Relaxed structures from a DFT study of CH4 adsorbed on Al-terminated RuAl(100) precovered with 5.6 CH3 per nm²

They can include metastable forms and reference structures, such as a clean host or a free molecule. Learned potentials proposed many of the starting structures, and made any amorphous part.

A slab (Al48C7H22Ru36), relaxed in rev-vdW-DF2 with the first 48 atoms held:
113
Lattice="10.7907 0 0 -4.1503 9.9606 0 0 0 27.5" pbc="T T F"
Al 0 0 6
Al 4.15 0.83 6
Al 8.3 1.66 6
Al 1.66 2.49 6
Al 5.81 3.32 6
Al -0.83 4.15 6
Al 3.32 4.98 6
Al 7.471 5.81 6
Al 0.83 6.64 6
Al 4.98 7.471 6
Al -1.66 8.3 6
Al 2.49 9.131 6
Ru 2.075 0.415 7.496
Ru 6.225 1.245 7.496
Ru -0.415 2.075 7.496
Ru 3.735 2.905 7.496
Ru 7.886 3.735 7.496
Ru 1.245 4.565 7.496
Ru 5.395 5.395 7.496
Ru -1.245 6.225 7.496
Ru 2.905 7.056 7.496
Ru 7.055 7.886 7.496
Ru 0.415 8.716 7.496
Ru 4.565 9.546 7.496
Al 0 0 8.993
Al 4.15 0.83 8.993
Al 8.3 1.66 8.993
Al 1.66 2.49 8.993
Al 5.81 3.32 8.993
Al -0.83 4.15 8.993
Al 3.32 4.98 8.993
Al 7.471 5.81 8.993
Al 0.83 6.64 8.993
Al 4.98 7.471 8.993
Al -1.66 8.3 8.993
Al 2.49 9.131 8.993
Ru 2.075 0.415 10.489
Ru 6.225 1.245 10.489
Ru -0.415 2.075 10.489
Ru 3.735 2.905 10.489
Ru 7.886 3.735 10.489
Ru 1.245 4.565 10.489
Ru 5.395 5.395 10.489
Ru -1.245 6.225 10.489
Ru 2.905 7.056 10.489
Ru 7.055 7.886 10.489
Ru 0.415 8.716 10.489
Ru 4.565 9.546 10.489
Al 4.138 0.836 11.99
Al 8.283 1.672 11.977
Al 1.659 2.489 11.97
Al 5.829 3.308 11.976
Al -0.818 4.145 11.99
Al 3.318 4.982 11.991
Al 7.461 5.82 11.99
Al 0.809 6.654 11.982
Al 4.981 7.471 11.97
Al -1.64 8.287 11.983
Al 2.5 9.121 11.99
Al -4.148 9.959 11.993
Ru 2.069 0.399 13.514
Ru 6.19 1.189 13.536
Ru -0.425 2.062 13.508
Ru 3.745 2.92 13.504
Ru 7.924 3.79 13.536
Ru 1.252 4.581 13.512
Ru 5.385 5.381 13.504
Ru 2.894 7.043 13.512
Ru 7.068 7.897 13.514
Ru 4.574 9.56 13.508
Ru -1.284 6.169 13.551
Ru 0.452 8.774 13.551
Al 1.661 2.49 14.731
Al 5.84 3.301 14.746
Al 4.98 7.47 14.731
Al 8.271 1.68 14.751
Al 0.801 6.66 14.76
Al -1.631 8.281 14.766
Al 10.788 0.002 15.081
Al 4.102 0.875 15.091
Al -0.779 4.112 15.094
Al 3.323 4.978 15.081
Al 7.411 5.838 15.091
Al 2.545 9.098 15.094
C 10.788 0.002 17.081
C 4.006 1.048 17.081
C -0.658 3.976 17.086
C 3.324 4.979 17.079
C 7.213 5.859 17.081
C 2.717 9.039 17.086
H 3.125 1.636 17.393
H 0.14 3.277 17.392
H 6.332 6.447 17.393
H 3.67 8.572 17.392
H 6.851 0.087 17.533
H 0.919 0.452 17.49
H 9.939 0.568 17.501
H 4.891 1.57 17.486
H 9.195 3.602 17.532
H 4.169 4.407 17.498
H 2.4 4.535 17.489
H 7.072 4.842 17.486
H 3.392 6.001 17.488
H 6.576 8.939 17.49
H 3.947 0.076 17.594
H -0.441 4.945 17.565
H 8.088 6.287 17.594
H 1.908 8.464 17.565
H -0.443 7.489 17.994
C -0.737 7.685 19.035
H -1.65 8.293 19.048
H -0.922 6.731 19.542
H 0.072 8.224 19.542

A slab (Al48C7H22Ru36), relaxed in rev-vdW-DF2 with the first 48 atoms held:
113
Lattice="10.7907 0 0 -4.1503 9.9606 0 0 0 27.5" pbc="T T F"
Al 0 0 6
Al 4.15 0.83 6
Al 8.3 1.66 6
Al 1.66 2.49 6
Al 5.81 3.32 6
Al -0.83 4.15 6
Al 3.32 4.98 6
Al 7.471 5.81 6
Al 0.83 6.64 6
Al 4.98 7.471 6
Al -1.66 8.3 6
Al 2.49 9.131 6
Ru 2.075 0.415 7.496
Ru 6.225 1.245 7.496
Ru -0.415 2.075 7.496
Ru 3.735 2.905 7.496
Ru 7.886 3.735 7.496
Ru 1.245 4.565 7.496
Ru 5.395 5.395 7.496
Ru -1.245 6.225 7.496
Ru 2.905 7.056 7.496
Ru 7.055 7.886 7.496
Ru 0.415 8.716 7.496
Ru 4.565 9.546 7.496
Al 0 0 8.993
Al 4.15 0.83 8.993
Al 8.3 1.66 8.993
Al 1.66 2.49 8.993
Al 5.81 3.32 8.993
Al -0.83 4.15 8.993
Al 3.32 4.98 8.993
Al 7.471 5.81 8.993
Al 0.83 6.64 8.993
Al 4.98 7.471 8.993
Al -1.66 8.3 8.993
Al 2.49 9.131 8.993
Ru 2.075 0.415 10.489
Ru 6.225 1.245 10.489
Ru -0.415 2.075 10.489
Ru 3.735 2.905 10.489
Ru 7.886 3.735 10.489
Ru 1.245 4.565 10.489
Ru 5.395 5.395 10.489
Ru -1.245 6.225 10.489
Ru 2.905 7.056 10.489
Ru 7.055 7.886 10.489
Ru 0.415 8.716 10.489
Ru 4.565 9.546 10.489
Al 4.138 0.836 11.99
Al 8.283 1.672 11.976
Al 1.659 2.489 11.97
Al 5.829 3.308 11.975
Al -0.817 4.145 11.99
Al 3.318 4.982 11.99
Al 7.461 5.82 11.99
Al 0.809 6.654 11.982
Al 4.981 7.471 11.97
Al -1.64 8.287 11.983
Al 2.5 9.121 11.99
Al -4.148 9.959 11.993
Ru 2.069 0.399 13.514
Ru 6.19 1.189 13.535
Ru -0.425 2.062 13.508
Ru 3.744 2.92 13.504
Ru 7.924 3.79 13.535
Ru 1.252 4.581 13.511
Ru 5.385 5.381 13.504
Ru 2.894 7.043 13.511
Ru 7.068 7.897 13.514
Ru 4.574 9.56 13.508
Ru -1.285 6.168 13.551
Ru 0.452 8.774 13.551
Al 1.661 2.49 14.731
Al 5.84 3.301 14.745
Al 4.98 7.47 14.73
Al 8.271 1.68 14.751
Al 0.801 6.66 14.76
Al -1.631 8.281 14.767
Al 10.788 0.002 15.081
Al 4.102 0.876 15.091
Al -0.779 4.111 15.093
Al 3.323 4.979 15.081
Al 7.41 5.837 15.091
Al 2.546 9.098 15.093
C 10.788 0.002 17.081
C 4.012 1.058 17.08
C -0.658 3.972 17.085
C 3.321 4.98 17.079
C 7.207 5.851 17.08
C 2.721 9.04 17.085
H 3.123 1.634 17.393
H 0.131 3.262 17.389
H 6.334 6.45 17.393
H 3.68 8.585 17.389
H 6.842 0.087 17.533
H 0.918 0.454 17.489
H 9.938 0.566 17.501
H 4.89 1.594 17.479
H 9.191 3.611 17.533
H 4.166 4.41 17.5
H 2.397 4.535 17.487
H 7.049 4.833 17.479
H 3.387 6.003 17.487
H 6.58 8.939 17.489
H 3.969 0.087 17.599
H -0.426 4.937 17.565
H 8.086 6.263 17.599
H 1.92 8.454 17.565
H -0.449 7.493 17.923
C -0.735 7.684 18.967
H -1.648 8.292 18.989
H -0.917 6.727 19.471
H 0.078 8.22 19.471

A slab (Al48C7H22Ru36), relaxed in rev-vdW-DF2 with the first 48 atoms held:
113
Lattice="10.7907 0 0 -4.1503 9.9606 0 0 0 27.5" pbc="T T F"
Al 0 0 6
Al 4.15 0.83 6
Al 8.3 1.66 6
Al 1.66 2.49 6
Al 5.81 3.32 6
Al -0.83 4.15 6
Al 3.32 4.98 6
Al 7.471 5.81 6
Al 0.83 6.64 6
Al 4.98 7.471 6
Al -1.66 8.3 6
Al 2.49 9.131 6
Ru 2.075 0.415 7.496
Ru 6.225 1.245 7.496
Ru -0.415 2.075 7.496
Ru 3.735 2.905 7.496
Ru 7.886 3.735 7.496
Ru 1.245 4.565 7.496
Ru 5.395 5.395 7.496
Ru -1.245 6.225 7.496
Ru 2.905 7.056 7.496
Ru 7.055 7.886 7.496
Ru 0.415 8.716 7.496
Ru 4.565 9.546 7.496
Al 0 0 8.993
Al 4.15 0.83 8.993
Al 8.3 1.66 8.993
Al 1.66 2.49 8.993
Al 5.81 3.32 8.993
Al -0.83 4.15 8.993
Al 3.32 4.98 8.993
Al 7.471 5.81 8.993
Al 0.83 6.64 8.993
Al 4.98 7.471 8.993
Al -1.66 8.3 8.993
Al 2.49 9.131 8.993
Ru 2.075 0.415 10.489
Ru 6.225 1.245 10.489
Ru -0.415 2.075 10.489
Ru 3.735 2.905 10.489
Ru 7.886 3.735 10.489
Ru 1.245 4.565 10.489
Ru 5.395 5.395 10.489
Ru -1.245 6.225 10.489
Ru 2.905 7.056 10.489
Ru 7.055 7.886 10.489
Ru 0.415 8.716 10.489
Ru 4.565 9.546 10.489
Al 4.148 0.831 11.993
Al 8.291 1.67 11.99
Al 1.64 2.504 11.983
Al 5.81 3.319 11.97
Al -0.809 4.136 11.982
Al 3.33 4.971 11.99
Al 7.473 5.809 11.99
Al 0.817 6.646 11.99
Al 4.961 7.483 11.975
Al -1.659 8.302 11.97
Al 2.508 9.119 11.976
Al -4.138 9.955 11.99
Ru 2.081 0.431 13.514
Ru 6.217 1.231 13.508
Ru 3.722 2.893 13.514
Ru 7.897 3.748 13.511
Ru 5.406 5.41 13.504
Ru -1.252 6.21 13.511
Ru 2.867 7.001 13.536
Ru 7.046 7.871 13.504
Ru 0.425 8.729 13.508
Ru 4.601 9.602 13.535
Ru -0.452 2.017 13.551
Ru 1.284 4.622 13.551
Al 5.81 3.321 14.731
Al 4.951 7.49 14.745
Al -1.661 8.3 14.73
Al 1.631 2.51 14.766
Al -0.801 4.131 14.76
Al 2.52 9.111 14.751
Al 4.153 0.828 15.081
Al 8.245 1.692 15.093
Al 3.381 4.954 15.091
Al 7.468 5.813 15.081
Al 0.779 6.679 15.094
Al -4.102 9.915 15.091
C 4.153 0.828 17.081
C 8.07 1.75 17.085
C 3.582 4.938 17.08
C 7.471 5.814 17.079
C 0.657 6.818 17.085
C -4.012 9.734 17.08
H 7.116 2.215 17.39
H 4.454 4.337 17.394
H -0.126 7.535 17.389
H -3.125 9.155 17.393
H 4.999 0.259 17.501
H 3.229 0.382 17.489
H 8.089 0.741 17.531
H 4.218 1.852 17.489
H 7.472 4.789 17.489
H 3.742 5.955 17.479
H -2.428 6.32 17.487
H 6.589 6.327 17.499
H 1.601 7.169 17.535
H 5.899 9.2 17.479
H 0.185 0.743 17.599
H 8.878 2.326 17.566
H 2.701 4.529 17.598
H 0.414 5.854 17.564
H 0.444 3.301 17.933
H 1.647 2.501 18.995
C 0.733 3.108 18.976
H -0.077 2.569 19.48
H 0.915 4.064 19.481

A slab (Al48C7H22Ru36), relaxed in rev-vdW-DF2 with the first 48 atoms held:
113
Lattice="10.7907 0 0 -4.1503 9.9606 0 0 0 27.5" pbc="T T F"
Al 0 0 6
Al 4.15 0.83 6
Al 8.3 1.66 6
Al 1.66 2.49 6
Al 5.81 3.32 6
Al -0.83 4.15 6
Al 3.32 4.98 6
Al 7.471 5.81 6
Al 0.83 6.64 6
Al 4.98 7.471 6
Al -1.66 8.3 6
Al 2.49 9.131 6
Ru 2.075 0.415 7.496
Ru 6.225 1.245 7.496
Ru -0.415 2.075 7.496
Ru 3.735 2.905 7.496
Ru 7.886 3.735 7.496
Ru 1.245 4.565 7.496
Ru 5.395 5.395 7.496
Ru -1.245 6.225 7.496
Ru 2.905 7.056 7.496
Ru 7.055 7.886 7.496
Ru 0.415 8.716 7.496
Ru 4.565 9.546 7.496
Al 0 0 8.993
Al 4.15 0.83 8.993
Al 8.3 1.66 8.993
Al 1.66 2.49 8.993
Al 5.81 3.32 8.993
Al -0.83 4.15 8.993
Al 3.32 4.98 8.993
Al 7.471 5.81 8.993
Al 0.83 6.64 8.993
Al 4.98 7.471 8.993
Al -1.66 8.3 8.993
Al 2.49 9.131 8.993
Ru 2.075 0.415 10.489
Ru 6.225 1.245 10.489
Ru -0.415 2.075 10.489
Ru 3.735 2.905 10.489
Ru 7.886 3.735 10.489
Ru 1.245 4.565 10.489
Ru 5.395 5.395 10.489
Ru -1.245 6.225 10.489
Ru 2.905 7.056 10.489
Ru 7.055 7.886 10.489
Ru 0.415 8.716 10.489
Ru 4.565 9.546 10.489
Al 4.16 0.82 11.99
Al 8.303 1.659 11.993
Al 1.648 2.496 11.99
Al 5.793 3.332 11.976
Al -0.831 4.149 11.97
Al 3.339 4.968 11.975
Al 7.483 5.805 11.99
Al 0.827 6.642 11.99
Al 4.97 7.48 11.99
Al -1.681 8.315 11.982
Al 2.491 9.132 11.97
Al -4.13 9.947 11.983
Ru 6.234 1.26 13.508
Ru -0.421 2.059 13.514
Ru 3.7 2.849 13.535
Ru 7.875 3.722 13.508
Ru 1.255 4.58 13.504
Ru 5.434 5.45 13.536
Ru -1.238 6.241 13.511
Ru 2.894 7.041 13.504
Ru 0.404 8.703 13.511
Ru 4.578 9.558 13.514
Ru 2.112 0.473 13.551
Ru 7.016 7.829 13.551
Al -0.829 4.151 14.73
Al 3.349 4.961 14.745
Al 2.49 9.13 14.731
Al 5.781 3.34 14.751
Al -1.689 8.319 14.759
Al -4.121 9.941 14.767
Al 4.205 0.798 15.093
Al 8.297 1.662 15.081
Al 1.613 2.536 15.091
Al 7.522 5.772 15.094
Al 0.831 6.638 15.081
Al 4.92 7.497 15.09
C 4.378 0.741 17.085
C 8.296 1.662 17.081
C 1.523 2.72 17.08
C 7.646 5.637 17.085
C 0.823 6.636 17.079
C 4.719 7.514 17.08
H 5.329 0.269 17.392
H 0.631 3.291 17.393
H 8.424 4.915 17.389
H 3.848 8.115 17.393
H 8.226 0.639 17.489
H 4.366 1.75 17.53
H 9.221 2.104 17.49
H 7.452 2.235 17.5
H 2.399 3.263 17.476
H 6.7 5.295 17.538
H -0.029 6.065 17.485
H 1.74 6.192 17.502
H 4.559 6.497 17.48
H 0.744 7.659 17.488
H 3.566 0.171 17.566
H 1.488 1.75 17.601
H 7.897 6.6 17.561
H 5.6 7.924 17.597
H -2.955 9.166 17.924
H 0 0.011 18.991
C -3.241 9.358 18.969
H -3.428 8.402 19.471
H -2.425 9.889 19.474

A slab (Al48C6H18Ru36), relaxed in rev-vdW-DF2 with the first 48 atoms held:
108
Lattice="10.7907 0 0 -4.1503 9.9606 0 0 0 27.5" pbc="T T F"
Al 0 0 6
Al 4.15 0.83 6
Al 8.3 1.66 6
Al 1.66 2.49 6
Al 5.81 3.32 6
Al -0.83 4.15 6
Al 3.32 4.98 6
Al 7.471 5.81 6
Al 0.83 6.64 6
Al 4.98 7.471 6
Al -1.66 8.3 6
Al 2.49 9.131 6
Ru 2.075 0.415 7.496
Ru 6.225 1.245 7.496
Ru -0.415 2.075 7.496
Ru 3.735 2.905 7.496
Ru 7.886 3.735 7.496
Ru 1.245 4.565 7.496
Ru 5.395 5.395 7.496
Ru -1.245 6.225 7.496
Ru 2.905 7.056 7.496
Ru 7.055 7.886 7.496
Ru 0.415 8.716 7.496
Ru 4.565 9.546 7.496
Al 0 0 8.993
Al 4.15 0.83 8.993
Al 8.3 1.66 8.993
Al 1.66 2.49 8.993
Al 5.81 3.32 8.993
Al -0.83 4.15 8.993
Al 3.32 4.98 8.993
Al 7.471 5.81 8.993
Al 0.83 6.64 8.993
Al 4.98 7.471 8.993
Al -1.66 8.3 8.993
Al 2.49 9.131 8.993
Ru 2.075 0.415 10.489
Ru 6.225 1.245 10.489
Ru -0.415 2.075 10.489
Ru 3.735 2.905 10.489
Ru 7.886 3.735 10.489
Ru 1.245 4.565 10.489
Ru 5.395 5.395 10.489
Ru -1.245 6.225 10.489
Ru 2.905 7.056 10.489
Ru 7.055 7.886 10.489
Ru 0.415 8.716 10.489
Ru 4.565 9.546 10.489
Al 0 0 11.992
Al 4.139 0.836 11.99
Al 8.282 1.673 11.978
Al 1.66 2.49 11.97
Al 5.829 3.308 11.978
Al -0.818 4.144 11.99
Al 3.32 4.98 11.992
Al 7.46 5.819 11.99
Al 0.81 6.654 11.98
Al 4.98 7.471 11.97
Al -1.64 8.287 11.98
Al 2.501 9.122 11.99
Ru 2.068 0.399 13.511
Ru 6.188 1.189 13.54
Ru -0.425 2.063 13.508
Ru 3.745 2.917 13.508
Ru 7.923 3.792 13.54
Ru 1.252 4.581 13.511
Ru 5.388 5.381 13.508
Ru -1.283 6.169 13.546
Ru 2.894 7.042 13.511
Ru 7.067 7.899 13.511
Ru 0.453 8.772 13.546
Ru 4.573 9.559 13.508
Al 1.66 2.49 14.731
Al 4.98 7.471 14.732
Al 8.272 1.679 14.751
Al 5.839 3.301 14.751
Al 0.801 6.66 14.759
Al -1.631 8.281 14.758
Al 10.786 0.004 15.08
Al 4.098 0.867 15.093
Al -0.778 4.113 15.093
Al 3.325 4.976 15.08
Al 7.416 5.844 15.092
Al 2.545 9.097 15.092
C 10.776 0.017 17.078
C 3.975 0.981 17.086
C -0.656 3.998 17.086
C 3.335 4.963 17.078
C 7.262 5.918 17.086
C 2.699 9.024 17.086
H 3.13 1.618 17.402
H 0.198 3.374 17.402
H 6.34 6.438 17.399
H 3.612 8.489 17.4
H 6.902 0.069 17.535
H 0.886 0.502 17.491
H 9.905 0.557 17.486
H 4.884 1.416 17.534
H 9.232 3.546 17.532
H 4.221 4.447 17.486
H 2.448 4.452 17.49
H 7.229 4.913 17.538
H 3.334 5.984 17.497
H 6.596 8.957 17.497
H -0.528 4.986 17.56
H -2.683 6.449 17.555
H 1.844 8.51 17.558
H -0.322 9.955 17.558
